Relaxed point defects in La2Hf2O7 (Fd-3m)

Each is one defect in a periodic cell, named by the atoms that it adds and removes. Nearby atoms may have rearranged, and its site needn't be the most stable one. Unless it was free, the lattice is the bulk crystal's, which may come from another functional.

One interstitial Hf atom (Hf17La16O56, charge +3, atomic moments summing to 0.8 μB), loosely relaxed in r2SCAN:
89
Lattice="0 10.7733 0 -10.7733 0 0 0 0 10.7733" pbc="T T T"
Hf -0.018 5.372 0.04
O -6.739 9.412 0.807
O -1.463 3.939 1.066
O -9.431 1.333 1.304
O -6.323 1.321 1.309
O -2.064 1.312 1.324
O -4.097 3.317 1.289
O -4.04 6.721 1.322
O -7.213 6.755 1.319
O -9.396 8.955 1.319
O -4.06 9.835 1.308
O -9.426 4.573 1.389
O -0.803 6.735 1.4
O -6.766 4.061 1.786
O -1.318 9.397 1.778
Hf -5.614 2.665 2.648
La -5.46 8.066 2.621
La -8.09 10.716 2.626
Hf -2.676 2.749 2.693
Hf -8.046 5.461 2.684
Hf -10.681 8.128 2.682
Hf -2.715 10.539 2.653
La -10.391 2.82 2.785
La -2.534 5.837 2.825
O -4.054 1.32 3.288
O -9.377 6.783 3.558
O -1.435 1.019 3.919
O -4.332 3.945 3.896
O -1.411 3.994 3.926
O -6.643 6.218 3.983
O -6.742 9.418 4.013
O -9.926 9.517 3.988
O -6.755 1.802 4.05
O -8.837 4.105 4.089
O -1.281 7.363 4.086
O -3.586 9.398 4.052
O -9.433 1.419 4.558
O -3.963 6.73 4.568
Hf -0.03 0.071 5.339
Hf -5.322 5.363 5.345
Hf -8.045 2.699 5.445
La -10.737 5.377 5.433
La -8.069 8.104 5.385
La -5.394 10.757 5.369
Hf -2.685 8.126 5.462
La -2.599 2.793 5.699
O -6.647 4.007 6.196
O -1.375 9.514 6.214
O -7.218 1.341 6.741
O -4.075 1.314 6.716
O -0.815 1.409 6.712
O -3.982 4.569 6.713
O -9.424 6.731 6.713
O -6.187 6.698 6.681
O -4.046 8.954 6.746
O -9.459 9.964 6.68
O -9.381 3.587 6.764
O -1.803 6.779 6.763
O -6.761 9.397 7.179
O -1.278 4.105 7.286
La -5.439 2.649 8.045
Hf -5.414 8.066 8.048
Hf -8.095 10.745 8.045
La -2.734 10.728 8.05
Hf -10.711 2.699 8.094
La -8.043 5.422 8.081
Hf -2.685 5.449 8.091
La -10.747 8.115 8.067
O -9.404 1.341 8.916
O -4.047 6.751 8.918
O -6.742 0.824 9.399
O -1.319 1.808 9.401
O -6.734 4.04 9.405
O -3.572 4.061 9.392
O -6.762 7.205 9.377
O -8.957 9.397 9.379
O -4.559 9.413 9.401
O -1.349 9.421 9.4
O -9.954 4.003 9.498
O -1.387 6.21 9.499
O -4.055 1.324 9.83
O -9.46 6.698 9.955
Hf -2.721 2.665 10.555
La -8.1 2.649 10.681
Hf -8.091 8.066 10.725
La -2.745 8.062 10.67
Hf -5.408 10.75 10.732
La -5.383 5.36 10.766
La -0.006 10.761 10.753

O in place of one La atom (Hf16La15O57, charge +1), loosely relaxed in r2SCAN:
88
Lattice="0 10.7733 0 -10.7733 0 0 0 0 10.7733" pbc="T T T"
Hf -5.42 0.002 0.019
Hf -2.764 2.732 0.017
Hf -10.768 5.358 0.016
Hf -8.046 8.009 0.027
La -7.955 2.822 0.146
La -2.535 8.23 0.133
O -9.715 1.023 0.659
O -1.356 4.03 0.878
O -6.744 9.416 0.886
O -3.99 6.784 1.34
O -6.314 1.353 1.38
O -4.099 3.615 1.363
O -9.418 4.456 1.377
O -7.164 6.675 1.358
O -0.813 6.723 1.351
O -4.051 9.956 1.352
O -2.046 1.461 1.467
O -9.317 8.735 1.466
O -6.766 4.007 1.913
O -1.444 9.332 2.085
La -0.184 2.565 2.577
La -8.192 10.605 2.604
Hf -5.394 2.687 2.733
Hf -8.086 5.38 2.73
La -2.703 5.406 2.705
Hf -0.012 8.047 2.736
La -5.372 8.067 2.704
Hf -2.729 10.766 2.734
O -4.07 1.349 3.619
O -9.421 6.707 3.612
O -1.314 3.955 3.96
O -6.809 9.455 3.971
O -1.363 0.88 4.056
O -6.707 1.864 4.087
O -4.519 4.035 4.064
O -8.901 4.073 4.092
O -6.737 6.255 4.06
O -1.341 7.129 4.073
O -9.89 9.41 4.057
O -3.641 9.429 4.071
O -9.432 1.343 4.389
O -4.045 6.725 4.529
La -10.76 5.389 5.337
La -5.37 10.769 5.347
Hf -10.761 0.011 5.368
Hf -8.098 2.676 5.362
La -2.737 2.695 5.367
Hf -5.385 5.391 5.402
La -8.084 8.038 5.37
Hf -2.689 8.082 5.404
O -1.324 9.443 6.139
O -6.74 4.03 6.233
O -4.047 1.343 6.738
O -4.045 4.539 6.749
O -9.433 6.72 6.737
O -6.237 6.732 6.748
O -0.779 1.348 6.763
O -7.277 1.355 6.772
O -9.421 3.5 6.767
O -1.87 6.764 6.762
O -4.019 8.898 6.75
O -9.426 9.984 6.763
O -1.36 4.088 7.137
O -6.688 9.415 7.145
Hf -0.13 2.823 8.032
Hf -7.954 10.651 8.022
La -5.391 2.704 8.07
La -8.07 5.383 8.076
Hf -2.701 5.444 8.098
Hf -5.326 8.075 8.098
La -2.624 0.076 8.181
La -10.737 8.139 8.157
O -4.001 6.775 8.927
O -9.476 1.294 9.169
O -1.51 2.073 9.315
O -8.718 9.281 9.333
O -1.421 9.357 9.326
O -9.892 3.981 9.45
O -3.611 4.099 9.441
O -1.301 6.15 9.428
O -6.684 7.175 9.439
O -4.625 9.474 9.428
O -6.802 0.874 9.457
O -6.741 4.031 9.471
O -4.107 1.38 9.952
O -9.391 6.669 9.95
O -10.127 0.566 10.186
La -5.304 5.464 10.723

O in place of one La atom (Hf16La15O57, charge -1), loosely relaxed in r2SCAN:
88
Lattice="0 10.7733 0 -10.7733 0 0 0 0 10.7733" pbc="T T T"
La -5.465 5.313 0.05
O -1.043 10.297 0.357
O -1.369 4.077 0.822
O -6.705 9.405 0.819
O -6.171 1.317 1.332
O -4.105 3.627 1.331
O -9.462 4.601 1.338
O -7.159 6.681 1.333
O -4.04 6.734 1.318
O -0.889 6.745 1.335
O -4.043 9.895 1.347
O -9.371 1.414 1.435
O -9.272 8.703 1.44
O -2.118 1.566 1.529
O -1.332 9.479 1.585
O -6.764 4.014 1.853
La -0.102 2.599 2.59
La -8.183 10.676 2.574
Hf -2.812 0.097 2.716
Hf -5.441 2.691 2.679
Hf -8.085 5.34 2.674
La -2.695 5.401 2.695
Hf -10.677 7.992 2.679
La -5.378 8.082 2.688
O -4.104 1.334 3.629
O -9.439 6.7 3.586
O -1.365 0.771 4.02
O -6.768 1.885 4.015
O -8.898 4.033 4.032
O -4.535 4.033 4.035
O -1.349 4.039 4.035
O -6.741 6.24 4.036
O -1.36 7.293 3.992
O -9.991 9.425 3.997
O -6.735 9.436 4.021
O -3.521 9.419 4.018
O -4.036 6.732 4.535
O -9.46 1.334 4.637
Hf -8.09 2.685 5.364
La -2.705 2.718 5.408
Hf -5.391 5.38 5.364
La -0.002 5.375 5.407
La -8.043 8.072 5.389
Hf -2.676 8.091 5.409
La -5.381 10.756 5.422
Hf -0.019 10.752 5.389
O -6.731 4.042 6.254
O -1.339 9.423 6.364
O -7.122 1.336 6.693
O -0.881 1.343 6.727
O -9.438 3.642 6.703
O -4.043 4.51 6.714
O -6.252 6.731 6.715
O -1.865 6.695 6.677
O -4.06 8.896 6.693
O -9.411 9.886 6.702
O -3.956 1.298 6.814
O -9.446 6.791 6.776
O -1.351 4.057 7.144
O -6.696 9.421 7.13
Hf 0 2.715 8.047
Hf -2.687 5.386 8.045
Hf -5.379 8.083 8.046
Hf -8.048 10.767 8.033
La -5.392 2.689 8.073
La -8.064 5.373 8.065
La -2.54 0.164 8.23
La -10.602 8.196 8.185
O -9.328 1.434 8.676
O -3.993 6.773 8.857
O -1.455 2.031 9.323
O -8.694 9.288 9.273
O -6.73 0.813 9.416
O -9.959 4.033 9.424
O -6.782 3.982 9.428
O -3.618 4.089 9.415
O -1.359 6.27 9.402
O -6.671 7.145 9.414
O -4.48 9.412 9.413
O -4.028 1.344 9.911
O -9.418 6.725 9.89
O -0.99 9.469 9.908
La -8.238 2.539 10.633
Hf -8.029 8.043 10.746
La -2.79 7.985 10.666
Hf -2.731 2.754 10.766
Hf -0.009 5.405 10.764
Hf -5.373 10.765 10.767

O in place of one La atom (Hf16La15O57, charge -3), loosely relaxed in r2SCAN:
88
Lattice="0 10.7733 0 -10.7733 0 0 0 0 10.7733" pbc="T T T"
Hf -5.381 0.012 0.016
Hf -2.708 2.748 0.031
Hf -10.763 5.395 0.015
Hf -8.027 8.067 0.03
La -2.556 8.224 0.212
O -1.338 4.062 0.897
O -6.714 9.439 0.893
O -0.837 6.767 1.347
O -4.01 9.939 1.349
O -9.365 1.407 1.414
O -6.192 1.356 1.357
O -4.066 3.644 1.362
O -9.42 4.578 1.355
O -7.136 6.708 1.36
O -3.996 6.779 1.351
O -2.076 1.478 1.479
O -9.299 8.702 1.48
O -6.731 4.044 1.907
O -1.438 9.338 2.137
La -0.069 2.596 2.599
La -8.182 10.695 2.597
Hf -2.71 0.029 2.748
Hf -5.407 2.698 2.702
Hf -8.079 5.369 2.702
La -2.703 5.383 2.726
Hf -10.749 8.065 2.748
La -5.385 8.079 2.726
O -9.419 6.709 3.649
O -4.065 1.36 3.652
O -6.735 1.897 4.044
O -8.883 4.037 4.039
O -1.328 4.029 4.036
O -6.744 9.448 4.036
O -1.337 0.892 4.063
O -4.516 4.054 4.054
O -6.725 6.259 4.056
O -1.345 7.141 4.069
O -9.885 9.437 4.063
O -3.636 9.433 4.069
O -4.048 6.731 4.514
O -9.42 1.354 4.581
Hf -10.763 0.011 5.395
Hf -8.078 2.7 5.369
La -2.707 2.72 5.39
Hf -5.38 5.396 5.397
La -0.031 5.422 5.421
La -8.051 8.069 5.386
Hf -2.687 8.092 5.413
La -5.361 10.761 5.416
O -1.331 9.442 6.096
O -6.726 4.055 6.259
O -7.134 1.359 6.71
O -9.417 3.645 6.711
O -4.048 4.512 6.733
O -6.258 6.731 6.733
O -1.903 6.712 6.714
O -4.059 8.882 6.718
O -3.992 1.348 6.785
O -0.837 1.347 6.768
O -9.422 6.78 6.787
O -9.428 9.941 6.768
O -1.343 4.068 7.14
O -6.707 9.434 7.142
Hf -8.026 0.027 8.067
Hf -10.75 2.748 8.067
La -5.383 2.719 8.073
La -8.047 5.38 8.076
Hf -2.687 5.411 8.093
Hf -5.364 8.093 8.093
La -2.552 0.215 8.226
La -10.547 8.232 8.228
O -9.297 1.479 8.703
O -1.942 8.823 8.819
O -4.06 6.716 8.879
O -1.437 2.136 9.341
O -8.643 9.342 9.343
O -6.715 0.888 9.441
O -9.886 4.061 9.439
O -3.636 4.068 9.436
O -1.333 6.098 9.445
O -6.705 7.146 9.436
O -4.666 9.443 9.448
O -6.743 4.023 9.45
O -1.082 9.699 9.707
O -4.01 1.349 9.938
O -9.43 6.768 9.941
La -8.189 2.591 10.697
La -5.369 5.41 10.759

O in place of one La atom (Hf16La15O57, charge -2, atomic moments summing to 0.9 μB), loosely relaxed in r2SCAN:
88
Lattice="0 10.7733 0 -10.7733 0 0 0 0 10.7733" pbc="T T T"
La -5.41 5.363 0.023
Hf -5.386 10.771 0
La -2.656 8.146 0.075
O -1.349 4.041 0.816
O -6.744 9.425 0.816
O -6.172 1.34 1.331
O -4.081 3.638 1.343
O -9.435 4.59 1.334
O -7.152 6.7 1.346
O -0.869 6.722 1.333
O -4.005 6.771 1.325
O -9.363 1.413 1.415
O -9.325 8.688 1.431
O -4.092 9.903 1.38
O -2.129 1.502 1.499
O -6.734 4.035 1.89
O -1.496 9.289 2.053
La -0.129 2.563 2.564
La -8.205 10.658 2.564
Hf -2.757 0.009 2.726
Hf -5.409 2.689 2.689
Hf -8.08 5.361 2.68
La -2.693 5.39 2.702
Hf -10.76 8.033 2.705
La -5.385 8.088 2.701
O -4.082 1.34 3.649
O -9.426 6.702 3.611
O -1.355 0.816 4.039
O -6.742 1.887 4.027
O -8.889 4.04 4.039
O -4.516 4.044 4.044
O -1.341 4.014 4.01
O -6.725 6.249 4.048
O -9.941 9.422 4.019
O -6.752 9.44 4.012
O -1.343 7.169 4.064
O -3.601 9.428 4.089
O -4.031 6.732 4.534
O -9.439 1.335 4.602
La -5.39 0.001 5.391
Hf -8.08 2.681 5.362
La -2.693 2.704 5.384
La -10.738 5.351 5.356
Hf -5.378 5.385 5.381
La -8.041 8.066 5.374
Hf -2.675 8.087 5.411
Hf 0 10.761 5.383
O -6.721 4.046 6.25
O -1.324 9.42 6.285
O -7.141 1.344 6.699
O -0.87 1.336 6.728
O -9.419 3.619 6.702
O -4.031 4.531 6.73
O -6.222 6.732 6.733
O -1.846 6.748 6.745
O -9.419 6.753 6.749
O -9.406 9.882 6.697
O -3.985 1.325 6.787
O -4.011 8.894 6.751
O -1.34 4.075 7.141
O -6.674 9.425 7.146
Hf 0.001 2.712 8.04
Hf -8.057 10.751 8.041
La -5.388 2.701 8.071
La -8.046 5.372 8.066
Hf -2.676 5.409 8.078
La -10.646 8.119 8.108
Hf -5.349 8.086 8.084
La -2.612 0.142 8.187
O -9.324 1.438 8.687
O -3.99 6.77 8.896
O -1.495 2.068 9.279
O -8.691 9.266 9.261
O -6.738 0.819 9.418
O -9.939 4.022 9.422
O -6.759 4.001 9.435
O -3.615 4.094 9.426
O -1.328 6.264 9.418
O -6.668 7.15 9.429
O -4.473 9.433 9.439
O -0.97 9.545 9.589
O -4.065 1.365 9.894
O -9.405 6.699 9.874
La -8.211 2.554 10.648
O -1.4 10.365 10.629
Hf -8.055 8.043 10.746
Hf -2.74 2.733 10.767
Hf -10.767 5.388 10.764

O in place of one Hf atom (Hf15La16O57, charge +2, atomic moments summing to 1.7 μB), loosely relaxed in r2SCAN:
88
Lattice="0 10.7733 0 -10.7733 0 0 0 0 10.7733" pbc="T T T"
Hf -2.676 2.671 0.016
La -5.362 5.37 0.019
La -2.66 8.053 0.006
La -10.765 10.751 0.008
O -6.732 9.419 0.82
O -1.338 4.028 0.88
O -9.432 1.339 1.339
O -6.25 1.337 1.347
O -9.427 4.534 1.344
O -7.232 6.726 1.337
O -0.841 6.725 1.33
O -9.424 8.9 1.349
O -4.045 9.924 1.334
O -1.834 1.328 1.364
O -4.018 3.514 1.396
O -4.022 6.738 1.375
O -1.353 9.4 1.818
O -6.715 4.042 1.885
Hf -8.129 5.331 2.643
La -2.578 5.36 2.612
La -5.421 8.199 2.556
Hf -5.413 2.637 2.676
La -0.037 2.645 2.692
Hf -0.022 8.071 2.684
Hf -2.696 10.747 2.7
La -8.109 10.758 2.663
O -4.076 1.281 3.526
O -9.432 6.728 3.536
O -4.238 3.988 3.883
O -1.344 0.811 4.037
O -1.285 4.038 4.049
O -6.778 6.507 3.995
O -1.458 7.212 4.013
O -3.541 9.34 4.022
O -9.953 9.42 4.04
O -6.756 9.473 4.017
O -6.71 1.884 4.063
O -8.888 4.041 4.055
O -9.426 1.335 4.519
O -4.398 6.792 4.735
O -5.525 6.163 5.246
Hf -0.006 0.027 5.39
Hf -8.098 2.636 5.358
La -2.701 2.726 5.432
La -10.753 5.372 5.41
La -8.217 8.203 5.351
La -5.372 10.755 5.398
Hf -2.631 8.159 5.473
O -1.328 9.417 6.25
O -6.026 6.792 6.365
O -6.891 3.989 6.531
O -7.243 1.281 6.696
O -4.034 1.296 6.739
O -9.395 6.74 6.749
O -1.889 6.709 6.714
O -9.439 9.925 6.727
O -0.834 1.334 6.758
O -9.378 3.517 6.752
O -3.961 4.239 6.816
O -4 8.983 6.773
O -1.269 4.061 7.241
O -6.754 9.336 7.23
Hf -2.728 5.328 8.047
La -2.664 0.05 8.11
Hf -10.758 2.671 8.097
La -5.343 2.728 8.072
La -10.77 8.055 8.113
Hf -5.301 8.16 8.142
Hf -8.073 10.747 8.076
La -8.164 5.36 8.196
O -9.408 1.329 8.934
O -4.062 6.709 8.877
O -6.763 7.211 9.312
O -6.737 0.809 9.43
O -1.328 1.848 9.444
O -9.898 4.029 9.436
O -1.355 6.205 9.421
O -8.956 9.401 9.42
O -4.528 9.416 9.446
O -1.345 9.414 9.432
O -6.727 4.039 9.488
O -3.529 4.061 9.505
O -4.015 1.334 9.938
O -9.445 6.725 9.931
La -8.084 2.645 10.732
Hf -0.025 5.374 10.75
Hf -5.383 0.026 10.767
Hf -8.089 8.072 10.75

O in place of one Hf atom (Hf15La16O57, charge -2), loosely relaxed in r2SCAN:
88
Lattice="0 10.7733 0 -10.7733 0 0 0 0 10.7733" pbc="T T T"
Hf -10.765 5.396 0.025
La -5.412 5.419 0.01
Hf -8.084 8.101 0.006
Hf -2.684 2.717 0.055
O -6.76 9.452 0.844
O -1.311 4.038 0.872
O -9.44 1.368 1.342
O -6.268 1.36 1.3
O -7.283 6.686 1.261
O -4.049 6.74 1.285
O -9.439 8.946 1.349
O -4.019 9.95 1.312
O -1.798 1.358 1.367
O -9.422 4.555 1.365
O -0.899 6.743 1.361
O -4.003 3.54 1.489
O -1.377 9.419 1.824
O -6.711 4.07 1.868
Hf -2.708 0.013 2.706
Hf -5.454 2.633 2.653
La -0.036 2.711 2.687
Hf -8.042 5.453 2.742
La -2.678 5.49 2.726
Hf -0.008 8.099 2.704
La -8.112 10.726 2.673
La -5.398 8.018 2.775
O -4.07 1.354 3.479
O -9.537 6.673 3.485
O -6.911 6.654 3.887
O -6.811 1.756 3.971
O -1.369 4.057 4.05
O -9.946 9.45 4.026
O -6.736 9.503 4.048
O -1.359 0.84 4.051
O -8.909 4.071 4.077
O -1.276 7.272 4.097
O -3.551 9.513 4.084
O -3.9 6.82 4.189
O -4.719 3.775 4.335
O -9.478 1.355 4.513
O -5.796 4.555 4.964
La -5.411 0.068 5.349
Hf -8.129 2.63 5.333
Hf -2.771 8.023 5.335
La -10.761 5.419 5.364
La -7.996 8.031 5.409
Hf -0.04 10.752 5.4
La -2.647 2.752 5.534
O -6.428 3.76 6.034
O -1.386 9.427 6.255
O -7.289 1.371 6.729
O -0.829 1.375 6.749
O -9.502 6.75 6.739
O -1.933 6.715 6.717
O -4.086 8.868 6.7
O -4.025 1.277 6.753
O -9.29 3.543 6.785
O -9.467 9.959 6.762
O -6.599 6.813 6.892
O -3.827 4.141 6.962
O -1.187 4.117 7.243
O -6.708 9.509 7.231
Hf -5.452 8.022 8.016
Hf -8.074 0.017 8.078
Hf -10.725 2.718 8.1
La -5.272 2.742 8.116
Hf -2.699 5.365 8.088
La -8.073 5.497 8.126
La -0.028 8.101 8.057
La -2.755 10.669 8.05
O -4.075 6.706 8.845
O -9.416 1.361 8.988
O -6.733 0.843 9.429
O -1.335 1.91 9.448
O -6.735 4.054 9.411
O -1.34 6.243 9.439
O -8.955 9.43 9.415
O -4.542 9.428 9.395
O -1.354 9.441 9.438
O -9.921 4.041 9.474
O -6.694 7.273 9.509
O -3.535 4.123 9.602
O -4.03 1.368 9.949
O -9.425 6.743 9.899
Hf -5.385 10.75 10.748
La -0.024 0.048 10.755
La -8.097 2.723 10.757
La -2.716 8.086 10.77

O in place of one Hf atom (Hf15La16O57, charge -4), loosely relaxed in r2SCAN:
88
Lattice="0 10.7733 0 -10.7733 0 0 0 0 10.7733" pbc="T T T"
Hf -5.375 0.006 0.003
Hf -2.641 2.708 0.042
La -5.451 5.475 0.041
O -6.753 9.464 0.834
O -1.287 4.032 0.855
O -7.318 6.673 1.241
O -9.421 1.358 1.321
O -6.228 1.375 1.329
O -4.057 3.529 1.287
O -9.37 4.565 1.281
O -4.034 6.764 1.304
O -0.814 6.766 1.309
O -9.417 8.965 1.35
O -4.025 9.941 1.341
O -1.812 1.35 1.371
O -1.36 9.421 1.836
O -6.685 4.101 1.911
La -8.058 0.007 2.667
Hf -2.707 0.002 2.724
La -0.003 2.703 2.711
Hf -5.331 2.754 2.724
Hf -8.049 5.431 2.729
Hf 0.001 8.08 2.692
La -2.796 5.381 2.778
La -5.33 8.051 2.823
O -4.091 1.289 3.525
O -9.503 6.689 3.528
O -6.867 6.619 3.846
O -4.236 3.928 3.926
O -9.078 4.006 3.921
O -1.339 0.83 4.042
O -6.716 1.899 4.034
O -9.906 9.442 4.014
O -1.335 4.04 4.053
O -1.279 7.269 4.07
O -6.729 9.513 4.054
O -3.53 9.487 4.081
O -3.918 6.845 4.245
O -9.442 1.355 4.461
Hf -8.103 2.739 5.326
Hf -2.736 8.029 5.334
La -5.493 0.094 5.427
La -2.819 2.798 5.388
La -10.769 5.381 5.368
La -8.002 7.982 5.353
Hf -10.754 10.762 5.379
O -7.115 4.584 5.588
O -1.354 9.429 6.215
O -7.455 1.182 6.556
O -6.692 3.639 6.645
O -9.456 3.521 6.686
O -9.469 6.715 6.718
O -1.892 6.701 6.695
O -4.026 8.885 6.728
O -4.039 1.293 6.779
O -0.795 1.311 6.76
O -9.456 9.875 6.762
O -3.914 4.223 6.909
O -6.532 6.916 6.882
O -1.257 4.082 7.267
O -6.634 9.557 7.305
La -7.935 5.37 7.898
Hf -2.712 5.361 8.041
La -2.66 10.682 7.98
Hf -8.077 0.015 8.059
Hf -10.756 2.702 8.07
La -10.724 8.05 8.083
Hf -5.4 8.068 8.052
La -5.137 2.756 8.271
O -4.05 6.713 8.888
O -9.398 1.369 8.982
O -6.705 0.872 9.404
O -1.32 1.84 9.437
O -9.91 4.033 9.421
O -1.338 6.249 9.415
O -8.97 9.436 9.423
O -4.485 9.439 9.429
O -1.325 9.423 9.424
O -6.698 4.077 9.481
O -3.463 4.08 9.518
O -6.648 7.306 9.527
O -9.422 6.763 9.875
O -3.993 1.353 9.971
La -8.087 2.741 10.749
La -0.002 0.021 10.755
Hf -10.741 5.404 10.753
Hf -8.079 8.091 10.761
La -2.688 8.078 10.77

O in place of one Hf atom (Hf15La16O57, charge -6), loosely relaxed in r2SCAN:
88
Lattice="0 10.7733 0 -10.7733 0 0 0 0 10.7733" pbc="T T T"
La -5.397 5.381 0.009
O -1.35 4.006 0.811
O -6.769 9.424 0.813
O -4.124 3.483 1.223
O -7.292 6.651 1.225
O -9.454 1.324 1.319
O -6.255 1.322 1.321
O -1.857 1.344 1.344
O -9.453 4.518 1.324
O -4.057 6.712 1.329
O -0.861 6.733 1.31
O -9.428 8.916 1.345
O -4.04 9.911 1.309
O -1.356 9.417 1.805
O -6.739 4.034 1.905
Hf -5.358 2.71 2.709
La -0.03 2.682 2.682
Hf -8.062 5.417 2.709
Hf -0.049 8.05 2.706
La -8.102 10.734 2.67
Hf -2.722 10.724 2.705
La -2.774 5.39 2.781
La -5.377 7.997 2.778
O -4.126 1.223 3.48
O -9.548 6.648 3.483
O -4.213 3.873 3.871
O -6.9 6.562 3.873
O -1.35 0.814 4.005
O -6.738 1.906 4.036
O -8.868 4.036 4.036
O -1.282 4.02 4.019
O -9.957 9.424 4.004
O -6.751 9.493 4.018
O -3.924 6.848 4.119
O -1.338 7.257 4.075
O -3.522 9.434 4.073
O -9.452 1.325 4.513
La -5.395 0.014 5.38
Hf -8.062 2.709 5.418
La -2.772 2.784 5.39
La -10.772 5.376 5.377
La -7.992 8.002 5.393
Hf -0.041 10.731 5.378
Hf -2.85 7.923 5.475
O -1.385 9.39 6.245
O -7.293 1.222 6.648
O -9.549 3.485 6.649
O -6.9 3.874 6.56
O -4.056 1.33 6.711
O -0.86 1.311 6.731
O -9.446 6.713 6.71
O -1.522 6.686 6.686
O -4.089 9.252 6.684
O -9.463 9.911 6.731
O -3.923 4.119 6.846
O -3.955 6.819 6.816
O -6.655 6.85 6.846
O -1.337 4.076 7.264
O -6.697 9.437 7.262
Hf -2.853 5.475 7.92
Hf -5.298 7.922 7.922
Hf -0.049 2.704 8.049
La -5.378 2.782 7.994
La -7.99 5.395 7.999
La -0.035 8.031 8.029
Hf -8.069 10.723 8.049
La -2.742 10.738 8.026
O -9.429 1.344 8.917
O -4.086 6.687 9.252
O -6.77 0.817 9.425
O -1.355 1.804 9.417
O -9.956 4.005 9.424
O -3.522 4.073 9.434
O -1.384 6.243 9.388
O -6.698 7.255 9.436
O -8.971 9.419 9.418
O -4.528 9.39 9.387
O -1.364 9.411 9.413
O -6.752 4.019 9.489
O -4.041 1.31 9.907
O -9.464 6.733 9.907
La -8.097 2.679 10.738
Hf -2.723 2.705 10.723
Hf -0.041 5.38 10.732
Hf -8.069 8.049 10.721
La -2.743 8.028 10.742
Hf -5.393 10.732 10.731
La -0.034 10.745 10.744

O in place of one Hf atom (Hf15La16O57, charge +3, atomic moments summing to 2.5 μB), loosely relaxed in r2SCAN:
88
Lattice="0 10.7733 0 -10.7733 0 0 0 0 10.7733" pbc="T T T"
Hf -0.001 5.378 0.014
La -2.644 8.065 0.045
O -6.731 9.421 0.822
O -1.359 4.033 0.854
O -9.446 1.336 1.338
O -6.26 1.343 1.33
O -1.845 1.338 1.343
O -4.065 3.542 1.268
O -9.428 8.895 1.35
O -4.044 9.947 1.339
O -9.419 4.529 1.357
O -7.234 6.741 1.365
O -4.027 6.723 1.375
O -0.846 6.712 1.353
O -1.346 9.416 1.841
O -6.703 4.078 1.91
Hf -5.419 2.666 2.629
La -2.641 5.283 2.602
La -5.407 8.204 2.56
La -0.031 2.643 2.699
Hf -8.129 5.339 2.656
Hf -0.025 8.061 2.697
La -8.115 10.749 2.654
Hf -2.675 10.762 2.686
O -4.029 1.375 3.507
O -9.418 6.733 3.555
O -1.351 0.837 4.046
O -6.716 1.868 4.022
O -4.244 3.81 4.011
O -8.9 4.038 4.049
O -6.712 6.492 4.031
O -1.469 7.22 4.013
O -9.952 9.415 4.048
O -3.554 9.394 4.026
O -6.752 9.47 4.012
O -1.292 4.035 4.052
O -9.435 1.334 4.509
O -4.373 6.714 4.701
O -5.558 6.141 5.214
Hf -8.088 2.628 5.326
Hf -0.004 0.017 5.381
La -10.747 5.396 5.373
La -8.194 8.206 5.368
La -5.378 10.76 5.379
La -2.596 2.684 5.503
Hf -2.642 8.173 5.45
O -1.338 9.427 6.24
O -6.035 6.799 6.343
O -6.979 4.007 6.523
O -7.225 1.265 6.684
O -4.039 1.302 6.735
O -0.823 1.347 6.745
O -9.411 6.749 6.742
O -1.876 6.736 6.708
O -9.446 9.926 6.733
O -9.356 3.502 6.758
O -4.013 8.979 6.761
O -4.016 4.283 6.965
O -1.259 4.072 7.235
O -6.758 9.328 7.246
La -2.687 0.03 8.116
La -5.48 2.605 8.08
Hf -10.749 2.667 8.111
Hf -2.621 5.437 8.102
La -10.736 8.094 8.116
Hf -5.297 8.154 8.14
Hf -8.075 10.736 8.074
La -8.172 5.382 8.198
O -9.398 1.334 8.942
O -4.019 6.735 8.918
O -6.744 7.198 9.322
O -6.731 0.82 9.409
O -1.329 1.829 9.427
O -9.91 4.029 9.446
O -3.502 4.018 9.357
O -1.33 6.241 9.445
O -8.95 9.402 9.42
O -4.532 9.419 9.442
O -1.352 9.411 9.435
O -6.74 4.025 9.491
O -4.031 1.327 9.915
O -9.432 6.719 9.95
Hf -5.389 0.021 10.768
La -8.1 2.653 10.751
Hf -2.685 2.657 10.756
La -5.374 5.383 10.758
Hf -8.088 8.067 10.761
La -10.769 10.749 10.767
